Relaxed structures from a DFT study of Cl on O's site in amorphous In-Ga-Zn oxide (In:Ga:Zn = 1:4:1)

They can include metastable forms and reference structures, such as a clean host or a free molecule. Learned potentials proposed many of the starting structures, and made any amorphous part.

A periodic cell (ClGa48In12O101Zn12, charge +1), relaxed in r2SCAN:
174
Lattice="12.8856 0 0 0 12.8856 0 0 0 12.8856" pbc="T T T"
In 11.928 8.289 0.033
In 1.769 3.35 0.147
O 9.772 4.403 0.172
O 12.239 3.038 0.263
Ga 1.967 7.901 0.259
O 4.527 12.251 0.276
O 7.382 3.476 0.417
Ga 6.316 0.186 0.473
O 3.956 4.12 0.455
Ga 9.024 2.598 0.649
O 5.81 8.591 0.611
O 8.348 0.803 0.815
Ga 1.776 10.833 0.878
O 3.661 6.763 0.999
O 2.891 9.339 0.967
Ga 11.404 11.673 1.012
O 5.425 1.691 1.095
O 12.369 0.367 1.185
O 12.781 10.411 1.218
Ga 10.404 6.056 1.368
O 8.229 9.011 1.385
O 0.639 7.555 1.458
Ga 7.5 7.282 1.734
O 1.563 4.626 1.827
Ga 4.414 8.281 1.793
Zn 6.52 10.047 1.774
O 6.845 11.868 1.809
In 3.766 0.641 1.889
O 2.097 1.984 1.881
O 10.897 8.002 1.889
O 9.877 11.298 1.92
O 2.093 12.21 2.017
Ga 11.697 3.254 2.094
O 10.097 2.375 2.162
Zn 3.505 5.201 2.15
Ga 8.536 12.505 2.228
O 11.611 5.057 2.358
O 8.836 6.08 2.42
Ga 0.783 0.666 2.5
O 5.974 6.909 2.711
Zn 0.426 5.984 2.804
Zn 9.728 9.449 2.771
In 12.681 9.065 2.938
O 5.023 9.567 2.924
O 0.008 2.397 3.275
Ga 1.668 3.404 3.286
O 3.495 3.983 3.696
O 6.206 3.857 3.753
O 8.463 0.261 3.932
O 4.194 1.183 3.859
O 2.991 6.885 3.907
Zn 9.77 1.752 3.981
O 8.666 8.352 4.011
O 1.512 9.815 4.013
O 11.232 10.072 4.016
Ga 9.23 6.651 4.131
O 0.199 7.426 4.2
O 0.805 0.126 4.311
Ga 4.94 2.763 4.448
O 1.136 4.791 4.484
Ga 6.04 6.705 4.515
Ga 2.027 8.186 4.804
O 3.555 11.657 4.841
O 9.25 3.415 4.879
Ga 7.541 3.946 4.892
In 4.875 10.049 4.865
Ga 1.728 11.497 4.868
O 11.077 0.845 5.016
Ga 3.023 5.339 4.997
O 7.718 5.906 5.118
O 10.634 6.084 5.114
Ga 4.755 0.132 5.373
Ga 12.78 1.54 5.363
O 6.121 11.636 5.424
Ga 7.855 12.191 5.382
O 6.176 8.338 5.493
O 6.087 1.482 5.591
O 4.816 5.904 5.704
Ga 12.114 7.216 5.744
Ga 10.758 10.358 5.735
O 8.88 10.669 5.682
Zn 8.034 8.95 5.752
O 1.482 2.516 5.881
O 11.891 3.329 5.875
O 3.558 8.84 5.921
Ga 10.426 4.38 5.969
O 4.204 3.353 6.162
Ga 0.6 4.237 6.29
O 1.148 8.03 6.542
O 11.192 8.649 6.493
O 7.049 3.881 6.709
O 1.301 11.216 6.658
O 2.323 5.144 6.761
O 8.385 0.299 6.937
In 10.516 0.468 6.943
O 12.58 5.876 6.92
O 3.743 0.664 6.955
Ga 2.924 2.324 6.997
Ga 5.312 4.546 7.073
Ga 8.065 5.924 7.09
Zn 6.976 1.971 7.189
O 8.602 7.701 7.175
In 5.063 7.766 7.219
O 11.191 11.421 7.152
O 12.611 0.951 7.347
O 9.526 4.895 7.529
In 2.322 9.637 7.473
Ga 1.734 6.634 7.631
O 6.321 6.123 7.823
O 4.032 10.895 7.934
Ga 10.235 8.149 7.968
Zn 0.08 11.907 8.041
O 0.123 3.842 8.314
O 3.286 7.511 8.287
O 10.371 2.011 8.433
Ga 3.344 12.53 8.411
O 6.31 9.16 8.456
Ga 12.197 2.265 8.606
Ga 8.076 12.737 8.726
Ga 12.119 5.437 8.774
O 2.693 2.445 8.855
O 5.127 4.007 8.856
O 9.462 9.442 9.039
O 6.374 12.201 8.966
O 11.012 6.921 9.063
Ga 5.43 10.646 9.081
O 7.441 1.656 9.151
O 1.697 12.637 9.197
O 0.891 6.326 9.265
Ga 7.814 8.658 9.452
O 2.041 9.63 9.519
O 12.415 10.993 9.823
In 9.253 2.835 9.905
In 6.41 5.355 9.865
O 7.996 6.888 9.851
O 9.339 12.358 9.922
Zn 9.622 5.916 9.976
O 4.167 0.184 10.094
Ga 1.671 1.359 10.091
Ga 3.899 3.175 10.114
Zn 2.978 8.15 10.131
O 11.018 4.472 10.244
Ga 5.971 0.867 10.276
O 12.721 1.619 10.314
In 10.486 10.69 10.419
O 8.199 4.447 10.591
Cl 5.146 7.501 10.631
Ga 1.7 5.589 10.691
O 3.366 4.823 10.76
Ga 0.957 10.378 10.755
O 4.67 10.463 10.778
O 5.338 2.465 11.094
O 7.615 9.452 11.176
O 2.513 2.15 11.496
Ga 3.765 11.91 11.543
O 6.911 0.039 11.624
O 2.547 6.981 11.642
Zn 8.891 0.098 11.802
O 9.764 1.952 11.768
O 0.626 4.689 11.779
O 0.733 8.94 11.93
Zn 5.803 9.472 11.882
O 5.949 5.128 11.963
O 10.312 9.241 11.977
O 1.98 11.458 11.961
In 11.758 1.212 12.141
Ga 11.62 4.593 12.052
O 10.812 12.158 12.173
Ga 4.177 5.739 12.287
Ga 7.99 4.995 12.424
Ga 8.651 8.633 12.463
O 11.234 6.357 12.567
Ga 5.564 3.186 12.863
O 8.144 6.814 12.865

A periodic cell (ClGa48In12O101Zn12, charge +1), relaxed in HSE06:
174
Lattice="12.8856 0 0 0 12.8856 0 0 0 12.8856" pbc="T T T"
O 8.146 6.802 -0.001
In 11.908 8.285 0.039
In 1.785 3.366 0.146
O 12.236 3.036 0.249
O 9.774 4.402 0.167
Ga 1.936 7.921 0.24
O 4.511 12.264 0.27
O 7.387 3.475 0.402
Ga 6.306 0.176 0.475
O 3.985 4.132 0.459
O 5.784 8.662 0.587
Ga 9.025 2.599 0.654
O 8.349 0.806 0.822
Ga 1.755 10.858 0.871
O 3.68 6.779 0.986
O 2.858 9.354 0.957
Ga 11.402 11.685 1.021
O 5.423 1.685 1.083
O 12.37 0.375 1.185
O 12.78 10.428 1.236
Ga 10.427 6.038 1.372
O 8.223 8.99 1.391
O 0.637 7.569 1.459
Ga 4.382 8.344 1.725
O 1.589 4.635 1.819
Ga 7.55 7.255 1.773
Zn 6.526 10.034 1.797
O 6.853 11.859 1.796
In 3.762 0.659 1.882
O 2.101 1.994 1.869
O 10.906 8.001 1.889
O 9.878 11.308 1.927
O 2.094 12.232 2.001
Ga 11.706 3.245 2.081
O 10.101 2.385 2.162
Zn 3.528 5.214 2.151
Ga 8.53 12.508 2.23
O 11.635 5.045 2.352
O 8.88 6.062 2.438
Ga 0.784 0.679 2.5
O 6.022 6.887 2.714
Zn 0.441 5.987 2.809
Zn 9.737 9.443 2.769
In 12.687 9.066 2.94
O 5.022 9.53 2.936
O 0.023 2.402 3.26
Ga 1.677 3.414 3.271
O 3.5 3.981 3.699
O 4.202 1.175 3.849
O 6.221 3.82 3.76
O 8.463 0.254 3.936
O 2.976 6.877 3.93
Zn 9.759 1.76 3.982
O 8.67 8.332 4.004
O 1.505 9.815 4.022
O 11.237 10.06 4.017
Ga 9.242 6.64 4.147
O 0.195 7.435 4.205
O 0.8 0.13 4.31
Ga 4.944 2.749 4.456
O 1.142 4.777 4.482
Ga 6.045 6.716 4.513
Ga 2.025 8.187 4.811
O 3.544 11.653 4.844
O 9.243 3.42 4.894
Ga 7.537 3.95 4.908
In 4.859 10.049 4.857
Ga 1.718 11.499 4.875
O 11.073 0.87 5.029
Ga 3.025 5.33 4.998
O 7.721 5.906 5.126
O 10.641 6.083 5.132
Ga 4.744 0.125 5.371
Ga 12.779 1.542 5.377
O 6.112 11.625 5.406
Ga 7.845 12.186 5.383
O 6.167 8.341 5.494
O 6.073 1.461 5.601
O 4.827 5.9 5.697
Zn 8.03 8.947 5.738
Ga 10.752 10.355 5.729
O 8.876 10.666 5.663
Ga 12.124 7.216 5.751
O 1.472 2.511 5.908
O 11.89 3.339 5.876
O 3.561 8.851 5.928
Ga 10.422 4.38 5.977
O 4.208 3.348 6.167
Ga 0.6 4.236 6.287
O 1.162 8.03 6.547
O 11.197 8.649 6.493
O 7.037 3.865 6.714
O 1.291 11.207 6.659
O 2.325 5.143 6.754
In 10.508 0.472 6.939
O 12.603 5.881 6.923
O 8.385 0.277 6.95
O 3.729 0.663 6.954
Ga 2.926 2.327 7.002
Ga 5.314 4.548 7.071
Ga 8.063 5.948 7.086
O 11.182 11.433 7.129
Zn 6.978 1.959 7.188
O 8.609 7.716 7.174
In 5.065 7.764 7.212
O 12.587 0.954 7.357
O 9.507 4.907 7.524
In 2.32 9.643 7.468
Ga 1.745 6.63 7.629
O 6.323 6.128 7.811
O 4.012 10.904 7.946
Ga 10.244 8.152 7.968
Zn 0.07 11.909 8.038
O 0.108 3.833 8.308
O 3.3 7.508 8.277
Ga 3.339 12.542 8.419
O 10.355 1.999 8.451
O 6.301 9.153 8.466
Ga 12.178 2.265 8.615
Ga 8.071 12.727 8.74
Ga 12.143 5.436 8.777
O 2.709 2.453 8.861
O 5.118 4.041 8.862
O 11.02 6.909 9.042
O 6.372 12.193 8.975
O 9.472 9.426 9.052
Ga 5.421 10.646 9.069
O 7.437 1.64 9.162
O 1.695 12.661 9.198
O 0.912 6.307 9.264
Ga 7.817 8.646 9.442
O 2.008 9.613 9.503
O 7.996 6.875 9.829
O 12.398 10.989 9.828
In 9.238 2.808 9.924
In 6.419 5.36 9.857
Zn 9.619 5.877 9.904
O 9.318 12.326 9.941
O 4.166 0.182 10.1
Ga 1.669 1.382 10.089
Ga 3.901 3.199 10.12
Zn 2.991 8.159 10.113
O 11.034 4.468 10.243
Ga 5.965 0.862 10.287
O 12.718 1.623 10.32
In 10.481 10.68 10.434
O 8.205 4.438 10.577
Cl 5.146 7.489 10.637
Ga 1.706 5.607 10.714
Ga 0.943 10.369 10.746
O 3.369 4.838 10.787
O 4.649 10.463 10.758
O 5.333 2.467 11.09
O 7.627 9.426 11.168
O 2.503 2.176 11.492
Ga 3.757 11.905 11.54
O 6.904 0.039 11.633
O 2.538 7.013 11.637
Zn 8.889 0.092 11.816
O 9.765 1.944 11.772
O 0.636 4.697 11.792
Zn 5.817 9.49 11.84
O 5.967 5.132 11.944
O 0.695 8.95 11.936
O 1.974 11.446 11.949
Ga 11.626 4.592 12.045
O 10.299 9.236 11.988
In 11.757 1.212 12.141
O 10.821 12.163 12.181
Ga 4.205 5.747 12.295
Ga 7.997 4.991 12.413
Ga 8.64 8.615 12.472
O 11.25 6.349 12.583
Ga 5.572 3.181 12.858

A periodic cell (ClGa48In12O101Zn12, charge -1), relaxed in r2SCAN:
174
Lattice="12.8856 0 0 0 12.8856 0 0 0 12.8856" pbc="T T T"
In 11.976 8.304 0.062
In 1.751 3.276 0.192
O 7.395 3.463 0.295
O 9.83 4.447 0.259
Ga 2.017 7.855 0.301
O 4.523 12.247 0.279
O 12.25 3.035 0.368
Ga 6.322 0.147 0.458
O 3.923 4.057 0.461
O 5.752 8.546 0.543
Ga 9.032 2.65 0.625
O 8.364 0.812 0.796
Ga 1.814 10.814 0.898
O 3.637 6.732 1.011
O 2.915 9.321 0.988
Ga 11.412 11.653 0.978
O 5.445 1.681 1.057
O 12.349 0.354 1.248
O 12.806 10.405 1.193
O 8.213 8.715 1.292
Ga 10.488 6.043 1.441
Ga 7.332 6.847 1.505
O 0.7 7.592 1.53
Zn 6.655 9.879 1.734
O 6.909 11.753 1.702
O 1.567 4.612 1.839
Ga 4.465 8.234 1.826
O 9.859 11.245 1.845
In 3.764 0.669 1.86
O 10.959 8.041 1.916
O 2.087 1.978 1.992
O 2.104 12.209 2.027
O 10.068 2.38 2.175
Ga 11.666 3.262 2.179
Zn 3.528 5.157 2.152
Ga 8.544 12.483 2.182
Ga 0.779 0.644 2.536
O 11.639 5.048 2.513
O 8.922 6.109 2.466
O 5.87 6.932 2.747
Zn 9.695 9.409 2.678
Zn 0.462 6.011 2.82
O 5.078 9.602 2.88
In 12.671 9.097 2.96
O 12.877 2.394 3.349
Ga 1.661 3.411 3.319
O 3.497 3.989 3.727
O 4.221 1.185 3.845
O 6.227 3.849 3.782
O 8.425 0.268 3.88
O 2.943 6.909 3.922
Zn 9.691 1.785 3.986
O 8.704 8.481 4.04
O 1.503 9.844 4.037
O 11.231 10.151 4
Ga 9.182 6.757 4.157
O 0.188 7.46 4.23
O 0.776 0.127 4.349
Ga 4.966 2.757 4.474
O 1.134 4.806 4.505
Ga 6.046 6.76 4.536
Ga 2.003 8.208 4.825
In 4.866 10.061 4.816
O 3.538 11.667 4.849
O 9.243 3.475 4.862
Ga 7.555 4.082 4.928
Ga 1.712 11.511 4.903
O 11.023 0.901 5.029
Ga 3.008 5.364 5.005
O 7.697 5.993 5.121
O 10.605 6.173 5.144
Ga 12.733 1.6 5.341
Ga 4.733 0.133 5.379
O 6.109 11.64 5.422
Ga 7.821 12.267 5.378
O 6.164 8.398 5.504
O 6.073 1.448 5.614
O 4.784 5.931 5.68
Zn 7.997 9.085 5.723
Ga 10.755 10.43 5.716
O 8.885 10.782 5.714
Ga 12.077 7.261 5.75
O 1.452 2.542 5.921
O 11.862 3.394 5.878
O 3.555 8.873 5.919
Ga 10.39 4.454 5.951
O 4.203 3.353 6.192
Ga 0.572 4.272 6.314
O 11.284 8.758 6.521
O 1.151 8.07 6.566
O 7.042 3.86 6.705
O 1.317 11.238 6.697
O 2.3 5.152 6.781
O 8.371 0.373 6.939
O 12.579 5.943 6.948
In 10.496 0.529 6.968
O 3.699 0.679 6.96
Ga 2.899 2.344 7.022
Ga 5.355 4.597 7.005
O 8.729 7.862 7.048
Zn 6.963 2.001 7.201
In 5.039 7.804 7.218
O 11.19 11.482 7.154
O 12.581 1 7.351
Ga 8.168 6.16 7.42
O 9.543 4.94 7.534
In 2.327 9.641 7.498
Ga 1.671 6.64 7.638
O 6.283 6.16 7.757
O 4.031 10.912 7.934
Ga 10.299 8.264 7.98
Zn 0.068 11.943 8.047
O 0.069 3.898 8.332
O 3.257 7.493 8.277
O 6.333 9.213 8.415
Ga 3.307 12.531 8.41
O 10.341 2.071 8.481
Ga 12.178 2.3 8.627
Ga 8.082 12.825 8.742
O 5.192 4.059 8.796
Ga 12.021 5.481 8.794
O 2.686 2.434 8.927
O 6.384 12.236 8.937
O 10.987 7.002 9.101
O 9.491 9.504 9.077
Ga 5.441 10.68 9.073
O 7.412 1.707 9.172
O 1.667 12.653 9.193
O 0.85 6.354 9.296
O 8.06 6.851 9.363
Ga 7.834 8.694 9.408
O 2.097 9.613 9.549
O 12.452 10.947 9.813
In 9.287 3.037 9.938
Ga 4.014 3.248 9.946
In 6.465 5.386 9.857
O 9.345 12.406 9.924
O 4.143 0.17 10.078
Zn 2.922 8.052 10.135
Ga 1.66 1.321 10.189
Ga 5.953 0.859 10.257
O 12.698 1.632 10.301
O 10.999 4.572 10.308
Zn 9.686 6.203 10.381
In 10.52 10.769 10.443
Cl 5.162 7.515 10.546
O 8.187 4.564 10.691
Ga 1.632 5.503 10.669
O 3.268 4.694 10.755
Ga 0.977 10.327 10.773
O 4.723 10.51 10.779
O 5.233 2.42 11.064
O 7.646 9.398 11.14
Ga 3.754 11.922 11.549
O 6.914 0.06 11.603
O 0.624 4.49 11.705
O 2.542 6.872 11.656
Zn 8.907 0.202 11.778
O 2.228 1.693 11.849
O 9.815 2.026 11.767
O 5.803 5.08 11.864
O 0.788 8.86 11.915
Zn 5.833 9.468 11.859
O 8.976 6.848 12.036
O 1.997 11.399 11.969
Ga 11.632 4.561 12.121
O 10.424 9.424 12.068
In 11.817 1.256 12.179
O 10.859 12.233 12.158
Ga 4.089 5.671 12.276
Ga 8.781 8.624 12.411
Ga 7.946 5.227 12.635
Ga 5.58 3.189 12.805
O 11.579 6.282 12.782

A periodic cell (ClGa48In12O101Zn12, charge -1), relaxed in HSE06:
174
Lattice="12.8856 0 0 0 12.8856 0 0 0 12.8856" pbc="T T T"
In 11.973 8.3 0.067
In 1.752 3.283 0.189
O 7.398 3.46 0.278
O 9.831 4.445 0.256
Ga 2.014 7.86 0.303
O 4.519 12.26 0.281
O 12.245 3.03 0.353
O 3.933 4.061 0.45
Ga 6.319 0.148 0.462
O 5.744 8.572 0.544
Ga 9.03 2.652 0.626
O 8.366 0.815 0.803
Ga 1.814 10.819 0.899
O 5.439 1.681 1.044
O 3.643 6.734 1.006
O 2.905 9.32 0.998
Ga 11.421 11.662 0.986
O 12.359 0.36 1.243
O 12.813 10.417 1.21
O 8.211 8.71 1.283
Ga 10.491 6.036 1.438
Ga 7.337 6.846 1.504
O 0.699 7.594 1.53
Zn 6.651 9.876 1.748
O 6.92 11.75 1.69
O 1.579 4.608 1.833
Ga 4.463 8.241 1.814
In 3.765 0.681 1.858
O 10.973 8.047 1.912
O 9.872 11.259 1.859
O 2.092 1.981 1.987
O 2.112 12.222 2.013
Zn 3.543 5.14 2.139
O 10.071 2.386 2.17
Ga 11.672 3.256 2.164
Ga 8.544 12.483 2.183
Ga 0.787 0.649 2.532
O 11.65 5.041 2.492
O 8.934 6.119 2.462
O 5.879 6.935 2.747
Zn 9.707 9.405 2.674
Zn 0.466 6.012 2.823
O 5.077 9.582 2.896
In 12.677 9.098 2.963
O 0 2.397 3.336
Ga 1.664 3.416 3.308
O 3.494 3.989 3.731
O 4.231 1.179 3.838
O 6.228 3.825 3.787
O 8.427 0.256 3.884
O 2.935 6.916 3.948
Zn 9.68 1.791 3.982
O 8.711 8.479 4.039
O 1.495 9.847 4.049
O 11.24 10.139 4.006
Ga 9.178 6.756 4.153
O 0.186 7.47 4.238
O 0.774 0.131 4.345
Ga 4.965 2.747 4.485
O 1.137 4.799 4.498
Ga 6.041 6.768 4.535
Ga 1.998 8.217 4.839
In 4.855 10.065 4.816
O 9.231 3.481 4.858
Ga 7.547 4.088 4.93
Ga 1.706 11.516 4.91
O 3.532 11.666 4.858
O 11.018 0.924 5.039
Ga 3.004 5.364 5.001
O 7.689 5.996 5.107
O 10.602 6.175 5.134
Ga 12.729 1.609 5.34
Ga 4.728 0.129 5.378
O 6.105 11.637 5.408
Ga 7.819 12.258 5.381
O 6.154 8.399 5.505
O 6.059 1.439 5.624
O 4.787 5.927 5.676
Ga 12.069 7.257 5.747
Zn 7.996 9.075 5.717
Ga 10.75 10.421 5.714
O 8.883 10.775 5.709
O 1.439 2.543 5.942
O 11.859 3.406 5.867
Ga 10.384 4.458 5.937
O 3.562 8.888 5.934
O 4.201 3.349 6.198
Ga 0.567 4.277 6.307
O 11.278 8.75 6.523
O 1.168 8.076 6.579
O 7.029 3.852 6.698
O 1.313 11.232 6.699
O 2.291 5.157 6.769
O 8.376 0.352 6.949
O 12.585 5.949 6.943
In 10.494 0.53 6.963
O 3.69 0.679 6.962
Ga 2.896 2.344 7.024
Ga 5.353 4.601 7.002
O 8.725 7.869 7.06
O 11.187 11.492 7.134
Zn 6.968 1.996 7.2
In 5.044 7.801 7.215
O 12.559 1.004 7.356
Ga 8.166 6.168 7.422
O 9.527 4.946 7.506
In 2.33 9.65 7.498
Ga 1.684 6.641 7.638
O 6.287 6.163 7.747
Ga 10.301 8.258 7.983
O 4.017 10.919 7.96
Zn 0.065 11.945 8.045
O 0.045 3.894 8.321
O 3.275 7.483 8.272
O 6.323 9.206 8.429
Ga 3.31 12.544 8.423
O 10.328 2.059 8.499
Ga 12.163 2.298 8.632
O 5.185 4.087 8.798
Ga 12.034 5.482 8.79
Ga 8.08 12.821 8.754
O 2.697 2.438 8.93
O 6.389 12.223 8.953
O 10.986 6.986 9.089
O 9.502 9.488 9.091
Ga 5.436 10.678 9.078
O 7.403 1.692 9.174
O 1.669 12.674 9.193
O 0.861 6.335 9.289
O 8.053 6.846 9.357
Ga 7.837 8.689 9.403
O 2.071 9.591 9.538
O 12.449 10.948 9.827
Ga 4.015 3.268 9.946
In 6.473 5.382 9.852
O 9.331 12.376 9.938
In 9.3 3.033 9.959
O 4.151 0.16 10.089
Zn 2.944 8.055 10.122
Ga 1.655 1.337 10.187
Ga 5.952 0.857 10.264
O 12.694 1.64 10.306
O 11.006 4.566 10.313
Zn 9.684 6.191 10.371
Cl 5.172 7.502 10.548
In 10.525 10.762 10.452
O 8.186 4.553 10.675
Ga 1.633 5.52 10.686
O 3.263 4.704 10.762
Ga 0.975 10.316 10.774
O 4.72 10.499 10.781
O 5.229 2.424 11.053
O 7.657 9.382 11.136
O 6.91 0.069 11.612
Ga 3.76 11.91 11.555
O 0.629 4.517 11.729
O 2.548 6.888 11.656
Zn 8.907 0.197 11.786
O 2.217 1.72 11.841
O 9.816 2.019 11.772
O 5.803 5.078 11.847
Zn 5.851 9.457 11.841
O 0.776 8.865 11.93
O 8.975 6.843 12.021
O 2.005 11.382 11.966
Ga 11.634 4.567 12.124
O 10.428 9.417 12.066
In 11.814 1.253 12.177
O 10.87 12.235 12.165
Ga 4.098 5.676 12.272
Ga 8.789 8.61 12.408
Ga 7.947 5.229 12.637
Ga 5.584 3.188 12.792
O 11.565 6.289 12.78

A periodic cell (Ga48In12O102Zn12), relaxed in r2SCAN:
174
Lattice="12.8856 0 0 0 12.8856 0 0 0 12.8856" pbc="T T T"
In 1.78 3.358 0.126
O 9.739 4.405 0.148
In 11.895 8.272 0.06
O 12.206 3.067 0.264
O 7.381 3.396 0.317
Ga 1.959 7.85 0.271
O 4.568 12.168 0.304
O 3.93 4.112 0.377
Ga 6.325 0.169 0.461
Ga 9.036 2.58 0.617
O 5.819 8.438 0.634
O 8.382 0.775 0.8
Ga 1.785 10.791 0.892
O 5.401 1.679 1.021
O 3.639 6.722 0.988
O 2.877 9.283 1.007
Ga 11.432 11.684 0.999
O 12.364 0.387 1.207
O 12.786 10.403 1.229
Ga 10.341 6.019 1.333
O 8.211 9.014 1.326
O 0.623 7.532 1.481
Ga 7.379 7.303 1.606
Zn 6.449 10.053 1.608
O 1.556 4.611 1.82
O 6.858 11.85 1.795
In 3.76 0.642 1.852
O 10.88 7.994 1.906
Ga 4.399 8.19 1.85
O 9.895 11.29 1.885
O 2.113 1.988 1.964
O 2.095 12.203 1.996
Ga 11.687 3.259 2.095
Zn 3.546 5.103 2.063
O 10.079 2.392 2.156
Ga 8.547 12.483 2.215
O 11.575 5.066 2.349
O 8.758 6.115 2.35
Ga 0.796 0.668 2.504
O 5.929 6.873 2.71
Zn 9.71 9.454 2.721
Zn 0.41 5.975 2.793
In 12.677 9.054 2.948
O 5.021 9.566 2.868
O 12.876 2.402 3.283
Ga 1.673 3.399 3.283
O 3.513 3.998 3.702
O 4.231 1.178 3.842
O 6.224 3.842 3.765
O 8.461 0.257 3.914
O 3.006 6.947 3.921
Zn 9.767 1.753 3.969
Ga 9.202 6.68 4.045
O 8.679 8.391 3.993
O 1.499 9.821 4.041
O 11.23 10.083 4.003
O 0.214 7.43 4.226
O 0.807 0.128 4.32
Ga 4.948 2.761 4.468
O 1.141 4.795 4.468
Ga 6.054 6.701 4.502
Ga 2.019 8.201 4.846
In 4.869 10.052 4.807
O 3.551 11.664 4.843
O 9.28 3.435 4.857
Ga 7.571 3.957 4.888
Ga 1.725 11.499 4.887
O 11.063 0.835 5.007
Ga 3.017 5.375 4.96
O 10.609 6.114 5.029
O 7.733 5.926 5.097
Ga 4.761 0.128 5.369
Ga 12.766 1.554 5.351
O 6.196 8.361 5.439
O 6.121 11.624 5.41
Ga 7.848 12.203 5.374
O 6.101 1.462 5.595
O 4.824 5.906 5.681
Ga 12.078 7.198 5.723
Zn 8.056 8.978 5.72
Ga 10.774 10.377 5.723
O 8.896 10.698 5.686
O 11.906 3.324 5.836
O 1.499 2.515 5.905
Ga 10.47 4.424 5.926
O 3.574 8.877 5.946
O 4.242 3.336 6.215
Ga 0.606 4.244 6.287
O 11.239 8.67 6.489
O 1.206 7.991 6.603
O 7.074 3.875 6.696
O 2.316 5.155 6.732
O 1.315 11.198 6.676
O 8.374 0.293 6.946
In 10.505 0.474 6.94
O 12.46 5.821 6.862
O 3.767 0.652 6.986
Ga 2.934 2.308 7.023
Ga 5.37 4.601 7.036
Ga 8.123 5.985 7.067
Zn 6.985 1.975 7.189
In 5.113 7.812 7.17
O 8.646 7.768 7.163
O 11.206 11.431 7.15
O 12.594 0.959 7.325
O 9.563 4.939 7.481
In 2.33 9.632 7.523
Ga 1.879 6.64 7.688
O 6.391 6.197 7.759
Ga 10.282 8.192 7.973
O 4.04 10.87 7.982
Zn 0.094 11.922 8.041
O 0.134 3.84 8.286
O 3.457 7.402 8.326
O 10.342 2.039 8.413
Ga 3.355 12.508 8.44
O 6.283 9.122 8.508
Ga 12.18 2.277 8.583
Ga 12.115 5.444 8.73
Ga 8.073 12.73 8.74
O 5.189 4.221 8.84
O 2.759 2.397 8.934
O 9.511 9.509 9.021
O 6.393 12.137 9.003
O 7.403 1.634 9.149
O 11.017 6.938 9.064
O 0.892 6.305 9.213
Ga 5.414 10.606 9.165
O 1.694 12.649 9.168
Ga 7.866 8.738 9.412
O 2.131 9.426 9.558
O 8.036 6.982 9.826
O 12.5 10.881 9.788
In 9.219 2.865 9.897
Ga 4.03 3.322 9.931
In 6.327 5.718 9.906
O 9.361 12.358 9.918
Zn 9.616 5.918 9.956
Ga 1.672 1.307 10.174
O 12.696 1.601 10.249
O 11.02 4.476 10.218
Zn 3.407 8.138 10.174
O 4.185 12.877 10.156
Ga 5.931 0.811 10.282
In 10.565 10.724 10.42
O 8.168 4.521 10.503
Ga 1.669 5.642 10.692
Ga 1.014 10.208 10.741
O 3.27 4.74 10.781
O 5.009 7.18 10.83
O 4.668 10.192 10.826
O 5.211 2.406 11.027
O 7.549 9.401 11.157
O 6.935 0.072 11.619
O 2.548 6.989 11.625
Ga 3.822 11.694 11.601
O 9.798 1.958 11.742
Zn 5.76 8.787 11.669
Zn 8.927 0.117 11.787
O 0.607 4.703 11.768
O 2.138 1.714 11.853
Ga 11.609 4.597 12.031
O 5.953 5.051 11.958
O 0.694 8.853 11.957
O 10.313 9.259 11.958
O 2.023 11.298 11.953
In 11.844 1.237 12.129
Ga 4.219 5.866 12.149
O 10.883 12.173 12.145
Ga 7.955 4.956 12.358
Ga 8.653 8.637 12.418
O 11.194 6.355 12.553
Ga 5.53 3.188 12.779
O 8.108 6.801 12.778
